Relaxed structures: P21/m PbTi3O7(100) on P21/c LaTaO4(001)

2 cells of PbTi3O7(100) on 2 of LaTaO4(001), with [010] along [100]; the film is strained by +3.7% and +0.0% in the plane and −1.2% along its normal. The learned potential PET-MAD placed the film on the substrate, for up to three pairs of terminations. DFT then relaxed up to 6 Å on each side of the interface, with the rest of the substrate held and the rest of the film rigid, and the same atoms of each slab alone.

The interface (20 La, 164 O, 12 Pb, 20 Ta and 36 Ti atoms), relaxed in r2SCAN+rVV10:
252
Lattice="0 7.6174 0 -11.1223 0 0 0 0 51.84" pbc="T T F"
O -6.449 6.213 6.773
O -0.887 6.213 6.773
La -9.896 5.047 7.152
La -4.335 5.047 7.152
O -8.465 2.759 7.334
O -2.904 2.759 7.334
O -10.964 3.07 7.633
O -5.403 3.07 7.633
O -8.87 7.516 7.711
O -3.309 7.516 7.711
Ta -9.726 1.602 8.067
Ta -4.165 1.602 8.067
Ta -7.003 6.748 8.45
Ta -1.442 6.748 8.45
O -5.987 0.768 8.574
O -0.425 0.768 8.574
O -8.31 5.225 8.839
O -2.748 5.225 8.839
O -5.607 5.518 9.094
O -0.045 5.518 9.094
La -7.034 3.267 9.325
La -1.473 3.267 9.325
O -9.133 1.871 9.805
O -3.572 1.871 9.805
O -7.384 7.113 10.589
O -1.823 7.113 10.589
La -9.579 5.932 10.891
La -4.018 5.932 10.891
O -11.07 3.439 11.178
O -5.509 3.439 11.178
O -8.445 3.899 11.443
O -2.884 3.899 11.443
O -10.614 0.638 11.773
O -5.053 0.638 11.773
Ta -9.642 2.319 11.758
Ta -4.081 2.319 11.758
O -7.871 1.579 12.381
O -2.31 1.579 12.381
Ta -6.863 7.521 12.451
Ta -1.301 7.521 12.451
O -5.653 5.933 12.695
O -0.092 5.933 12.695
O -8.286 6.33 12.934
O -2.725 6.33 12.934
La -6.833 3.959 13.246
La -1.271 3.959 13.246
O -10.201 2.684 13.584
O -4.64 2.684 13.584
O -6.482 0.298 14.377
O -0.921 0.298 14.377
La -9.851 6.64 14.715
La -4.29 6.64 14.715
O -8.397 4.269 15.026
O -2.836 4.269 15.026
O -11.03 4.666 15.266
O -5.469 4.666 15.266
Ta -9.821 3.078 15.509
Ta -4.26 3.078 15.509
O -8.813 1.403 15.58
O -3.252 1.403 15.58
O -6.032 2.352 16.203
O -0.471 2.352 16.203
Ta -7.04 0.676 16.274
Ta -1.479 0.676 16.274
O -8.25 6.706 16.517
O -2.689 6.706 16.517
O -5.617 7.103 16.756
O -0.056 7.103 16.756
La -7.07 4.732 17.068
La -1.509 4.732 17.068
O -9.263 3.456 17.406
O -3.702 3.456 17.406
O -7.421 1.071 18.199
O -1.86 1.071 18.199
La -9.613 7.413 18.537
La -4.052 7.413 18.537
O -11.067 5.042 18.849
O -5.506 5.042 18.849
O -8.434 5.439 19.088
O -2.873 5.439 19.088
Ta -9.643 3.851 19.331
Ta -4.082 3.851 19.331
O -10.651 2.175 19.402
O -5.09 2.175 19.402
Ta -6.861 1.451 20.037
O -7.833 3.125 20.033
O -2.329 3.131 20.028
Ta -1.301 1.444 20.13
O -0.096 7.479 20.347
O -5.644 7.487 20.367
O -8.28 0.3 20.544
O -2.726 0.273 20.617
La -1.255 5.471 20.884
La -6.864 5.55 20.912
O -10.188 4.229 21.174
O -4.714 4.177 21.292
O -6.433 1.78 22.047
O -0.903 1.897 22.025
La -9.809 0.508 22.386
La -4.275 0.452 22.498
O -8.49 5.986 22.5
O -2.995 5.817 22.667
O -11.081 6.173 22.853
O -8.712 2.947 23.083
Ta -9.713 4.625 23.108
O -5.587 6.124 23.066
Ta -4.367 4.546 23.196
O -3.145 3.06 23.321
Ta -6.968 2.121 23.808
O -0.311 3.9 23.878
Ta -1.397 2.197 23.956
O -6.046 3.772 24.098
O -2.588 0.673 24.155
O -11.113 0.975 24.296
O -8.238 0.769 24.498
O -5.659 0.94 24.455
La -1.588 6.217 24.523
O -8.941 5.094 24.805
O -3.819 5.032 25.184
La -6.912 6.414 25.16
O -1.345 2.721 25.946
Pb -9.881 1.056 26.281
O -0.693 7.01 26.446
Pb -10.128 4.804 26.642
O -8.664 3.084 26.992
Ti -4.053 4.897 27.016
O -8.662 6.695 26.991
O -5.803 5.133 27.212
O -3.474 6.885 27.167
O -3.716 2.946 27.28
O -5.857 0.874 27.371
Ti -4.133 1.083 27.572
Ti -1.665 2.953 27.691
O -2.075 4.891 27.904
Ti -1.633 6.839 27.903
O -2.061 1.103 28.176
O -11.104 2.965 28.53
O -10.814 6.765 28.724
Ti -8.514 3.003 28.76
Ti -8.745 6.757 28.834
O -8.346 1.066 28.889
O -8.394 4.899 28.958
O -6.651 2.997 29.094
Ti -6.422 1.013 29.3
Ti -6.252 4.919 29.299
O -6.76 6.768 29.269
O -4.39 1.052 29.439
O -4.378 4.931 29.435
O -2.239 3.005 29.935
O -2.146 6.781 29.935
Ti -2.635 4.873 30.25
Ti -2.52 1.112 30.281
O -9.42 2.975 30.544
Ti -0.118 3.002 30.496
O -0.584 4.881 30.545
O -0.59 1.091 30.572
Ti -0.1 6.766 30.578
O -9.353 6.811 30.721
O -6.632 4.848 31.121
O -6.651 1.102 31.151
O -3.011 1.067 31.957
O -3.011 4.875 31.957
Pb -5.487 3.026 32.203
Pb -5.487 6.835 32.203
Pb -8.77 1.047 32.256
Pb -8.77 4.856 32.256
O -0.119 3.002 32.504
O -0.119 6.811 32.504
O -7.576 2.988 33.295
O -7.576 6.797 33.295
O -4.874 1.044 33.852
Ti -3.034 1.113 33.898
O -2.596 2.987 33.901
O -4.874 4.853 33.852
Ti -3.034 4.922 33.898
O -2.596 6.796 33.901
Ti -0.554 2.992 34.209
Ti -0.554 6.801 34.209
O -1.015 1.085 34.527
O -1.015 4.893 34.527
O -9.883 2.969 34.988
O -9.883 6.778 34.988
Ti -7.822 2.964 35.141
Ti -7.822 6.773 35.141
O -7.446 1.082 35.288
O -7.446 4.891 35.288
O -5.835 2.984 35.615
O -5.835 6.792 35.615
Ti -5.466 1.105 35.763
Ti -5.466 4.913 35.763
O -3.395 1.096 35.916
O -3.395 4.905 35.916
O -1.143 2.981 36.375
O -1.143 6.79 36.375
Ti -1.609 1.077 36.693
Ti -1.609 4.886 36.693
O -10.682 1.078 37.003
Ti -10.248 2.951 37.004
O -10.682 4.886 37.003
Ti -10.248 6.76 37.004
O -8.405 3.021 37.053
O -8.405 6.829 37.053
O -5.707 1.08 37.609
O -5.707 4.889 37.609
O -2.04 1.067 38.399
O -2.04 4.875 38.399
Pb -4.515 3.026 38.645
Pb -4.515 6.835 38.645
Pb -7.798 1.047 38.698
Pb -7.798 4.856 38.698
O -10.27 3.002 38.946
O -10.27 6.811 38.946
O -6.587 3.012 39.826
O -6.587 6.821 39.826
O -3.896 1.095 40.299
Ti -2.066 1.087 40.328
O -1.625 2.983 40.3
O -3.896 4.904 40.299
Ti -2.066 4.896 40.328
O -1.625 6.792 40.3
Ti -10.791 2.983 40.609
Ti -10.791 6.792 40.609
O -0.028 1.078 40.935
O -0.028 4.886 40.935
O -8.953 2.986 41.409
O -8.953 6.795 41.409
Ti -6.67 3 41.705
Ti -6.67 6.809 41.705
O -6.344 1.104 41.829
O -6.344 4.913 41.829
O -4.757 3.012 42.155
O -4.757 6.821 42.155
Ti -4.365 1.117 42.285
O -2.355 1.081 42.255
Ti -4.365 4.926 42.285
O -2.355 4.89 42.255
O -0.216 2.973 42.839
O -0.216 6.782 42.839
Ti -0.623 1.062 43.187
Ti -9.217 2.982 43.215
Ti -0.623 4.871 43.187
Ti -9.217 6.791 43.215
O -7.492 2.999 43.475
O -7.492 6.808 43.475
O -9.741 1.077 43.596
O -9.741 4.886 43.596
O -4.211 1.135 44.106
O -4.211 4.943 44.106
O -1.412 0.989 44.744
O -1.412 4.798 44.744
Pb -3.147 3.205 45.077
Pb -3.147 7.014 45.077

The strained slab of P21/m PbTi3O7(100) alone (84 O, 12 Pb and 36 Ti atoms), relaxed in r2SCAN+rVV10:
132
Lattice="0 7.6174 0 -11.1223 0 0 0 0 33.6" pbc="T T F"
Pb -10.139 1.333 7.184
Pb -10.137 5.135 7.162
O -0.755 2.875 7.511
O -0.755 6.674 7.512
O -9.078 3.048 8.147
O -9.075 6.834 8.146
O -3.53 2.967 8.679
O -3.53 6.775 8.679
O -5.781 1.081 8.785
O -5.782 4.889 8.786
Ti -4.054 1.064 9.054
Ti -1.531 2.953 9.074
Ti -4.056 4.873 9.055
Ti -1.53 6.76 9.073
O -1.934 1.055 9.424
O -1.935 4.864 9.429
O -10.925 2.969 10.002
Ti -8.918 3.019 9.97
O -10.924 6.783 10.002
Ti -8.92 6.823 9.966
O -8.52 1.101 10.086
O -8.52 4.91 10.1
O -6.944 2.998 10.425
O -6.942 6.807 10.425
Ti -6.616 1.098 10.548
Ti -6.612 4.908 10.552
O -4.311 1.071 10.854
O -4.313 4.881 10.854
O -2.127 2.971 11.325
O -2.127 6.78 11.325
Ti -2.482 1.067 11.653
Ti -2.481 4.877 11.653
Ti -0.086 2.973 11.932
Ti -0.084 6.783 11.933
O -0.529 1.074 11.957
O -9.375 2.997 11.954
O -0.528 4.883 11.956
O -9.375 6.809 11.955
O -6.689 1.078 12.428
O -6.686 4.886 12.431
O -3.007 1.068 13.316
O -3.007 4.877 13.316
Pb -8.765 1.048 13.615
Pb -5.482 3.027 13.562
Pb -8.765 4.857 13.615
Pb -5.482 6.836 13.562
O -0.114 3.003 13.863
O -0.114 6.812 13.863
O -7.571 2.989 14.655
O -7.571 6.798 14.655
O -4.87 1.045 15.211
O -4.87 4.854 15.211
Ti -3.03 1.114 15.257
O -2.591 2.989 15.26
Ti -3.03 4.923 15.257
O -2.591 6.797 15.26
Ti -0.549 2.993 15.568
Ti -0.549 6.802 15.568
O -1.01 1.086 15.886
O -1.01 4.894 15.886
O -9.878 2.97 16.347
O -9.878 6.779 16.347
Ti -7.817 2.965 16.5
Ti -7.817 6.774 16.5
O -7.441 1.083 16.647
O -7.441 4.892 16.647
O -5.831 2.985 16.974
O -5.831 6.793 16.974
Ti -5.461 1.106 17.122
Ti -5.461 4.914 17.122
O -3.391 1.097 17.275
O -3.391 4.906 17.275
O -1.139 2.982 17.734
O -1.139 6.791 17.734
Ti -1.605 1.078 18.052
Ti -1.605 4.887 18.052
O -10.677 1.079 18.362
Ti -10.243 2.952 18.363
O -8.401 3.022 18.412
O -10.677 4.888 18.362
Ti -10.243 6.761 18.363
O -8.401 6.83 18.412
O -5.702 1.081 18.968
O -5.702 4.89 18.968
O -2.035 1.068 19.758
O -2.035 4.877 19.758
Pb -4.511 3.027 20.004
Pb -4.511 6.836 20.004
Pb -7.794 1.048 20.057
Pb -7.794 4.857 20.057
O -10.265 3.003 20.305
O -10.265 6.812 20.305
O -6.583 3.013 21.185
O -6.583 6.822 21.185
O -3.891 1.096 21.658
Ti -2.062 1.088 21.687
O -1.62 2.984 21.659
O -3.891 4.905 21.658
Ti -2.062 4.897 21.687
O -1.62 6.793 21.659
Ti -10.786 2.985 21.969
Ti -10.786 6.793 21.969
O -0.024 1.079 22.294
O -0.024 4.887 22.294
O -8.948 2.987 22.768
O -8.948 6.796 22.768
Ti -6.665 3.001 23.064
Ti -6.665 6.81 23.064
O -6.339 1.106 23.188
O -6.339 4.914 23.188
O -4.753 3.013 23.514
O -4.753 6.822 23.514
Ti -4.361 1.118 23.644
O -2.351 1.082 23.614
Ti -4.361 4.927 23.644
O -2.351 4.891 23.614
O -0.211 2.974 24.198
O -0.211 6.783 24.198
Ti -0.618 1.063 24.546
Ti -0.618 4.872 24.546
Ti -9.213 2.983 24.575
Ti -9.213 6.792 24.575
O -7.487 3 24.834
O -7.487 6.809 24.834
O -9.736 1.078 24.955
O -9.736 4.887 24.955
O -4.206 1.136 25.465
O -4.206 4.944 25.465
O -1.407 0.99 26.103
O -1.407 4.799 26.103
Pb -3.142 3.206 26.436
Pb -3.142 7.015 26.436
